Relaxed structures: P212121 Rb2S5(001) on P42/mnm SnO2(110)

1 cell of Rb2S5(001) on 2 of SnO2(110), with [100] along [001]; the film is strained by −1.5% and −2.3% in the plane and +1.7% along its normal. The learned potential PET-MAD placed the film on the substrate, for up to three pairs of terminations. DFT then relaxed up to 6 Å on each side of the interface, with the rest of the substrate held and the rest of the film rigid, and the same atoms of each slab alone.

The strained slab of P212121 Rb2S5(001) alone (12 Rb and 30 S atoms), relaxed in r2SCAN+rVV10:
42
Lattice="6.4097 0 0 0 6.7203 0 0 0 38.4" pbc="T T F"
S 2.021 0.515 6.836
Rb 5.183 2.703 7.313
S 5.317 6.083 7.485
S 0.91 5.672 7.6
S 1.999 2.107 8.201
S 3.109 1.689 9.868
Rb 3.204 5.041 10.105
Rb 0.006 0.575 10.521
S 6.282 3.932 10.792
S 5.228 3.632 12.526
S 4.133 0.095 13.001
S 2.17 6.243 13.086
Rb 1.975 2.866 13.264
S 5.331 5.295 13.78
S 6.009 1.943 15.767
Rb 2.959 6.233 16.278
S 2.759 2.89 16.462
S 0.796 3.459 16.553
S 6.109 0.27 17.008
S 5.074 0.592 18.74
Rb 4.915 3.976 19.001
Rb 1.713 1.707 19.439
S 1.861 5.094 19.702
S 2.914 5.416 21.42
S 3.996 2.227 21.901
S 5.962 2.798 21.974
Rb 6.165 6.174 22.165
S 2.807 3.754 22.676
S 2.123 0.396 24.653
Rb 5.178 2.818 25.169
S 0.931 5.592 25.431
S 5.378 6.163 25.358
S 2.02 2.055 25.915
S 3.096 1.762 27.632
Rb 3.21 5.115 27.918
Rb 6.405 0.639 28.352
S 6.335 3.985 28.583
S 5.243 3.621 30.27
S 4.077 0.062 30.797
S 2.091 6.361 30.998
Rb 2.031 3.003 31.108
S 5.239 5.261 31.581
